Relaxed surfaces of AlVO4 (C2/m)

Miller indices refer to the conventional cell with roughly a = 11.8 Å, b = 3.6 Å, c = 6.3 Å, beta = 107.5°. A slab's termination, or an adsorbate's site, needn't be the most stable one. Unless it was free, the lattice is the bulk crystal's, which may come from another functional.

A (001) slab (4 Al, 16 O and 4 V atoms), relaxed in r2SCAN+rVV10:
24
Lattice="3.5975 0 0 -1.7987 5.8203 0 0 0 24.8363" pbc="T T F"
O 0 0.105 7.195
O 0 3.714 7.283
O 1.799 2.164 7.439
Al 1.799 4.085 7.549
V 0 1.698 7.787
O 0 1.6 9.429
O 1.799 4.229 9.375
V 1.799 4.132 11.013
O 0 3.68 11.239
Al 0 1.77 11.298
O 1.799 2.083 11.516
O 1.799 5.752 11.526
O 0 1.792 13.32
O 1.799 3.944 13.31
Al 1.799 2.105 13.538
O 1.799 0.196 13.597
V 1.799 5.564 13.823
O 1.799 2.275 15.408
O 1.799 5.467 15.461
V 1.799 2.177 17.05
Al 1.799 5.611 17.287
O 0 1.711 17.398
O 1.799 0.161 17.554
O 1.799 3.771 17.641

A (001) slab (6 Al, 24 O and 6 V atoms), relaxed in r2SCAN+rVV10 with the first 16 atoms held:
36
Lattice="3.5975 0 0 -1.7987 5.8203 0 0 0 30.8688" pbc="T T F"
O 1.799 2.087 11.524
O 1.799 5.75 11.504
O 0 1.788 13.313
O 1.799 3.946 13.333
Al 1.799 2.103 13.518
O 1.799 0.194 13.601
V 1.799 5.563 13.847
O 1.799 2.258 15.382
O 1.799 5.493 15.487
V 1.799 2.188 17.022
O 0 1.737 17.268
Al 1.799 5.648 17.351
O 1.799 3.805 17.536
O 1.799 0.142 17.556
O 1.799 5.664 19.345
O 1.799 2.001 19.365
O 0 0.105 7.192
O 0 3.717 7.273
O 1.799 2.164 7.431
Al 1.799 4.086 7.541
V 0 1.699 7.781
O 0 1.607 9.424
O 1.799 4.22 9.368
V 1.799 4.133 11.006
O 0 3.681 11.239
Al 0 1.771 11.296
Al 1.799 0.16 19.573
O 0 4.07 19.63
V 1.799 3.618 19.863
O 1.799 0.324 21.445
O 1.799 3.531 21.501
V 1.799 0.231 23.088
Al 1.799 3.665 23.328
O 1.799 5.587 23.438
O 0 4.034 23.596
O 1.799 1.825 23.677
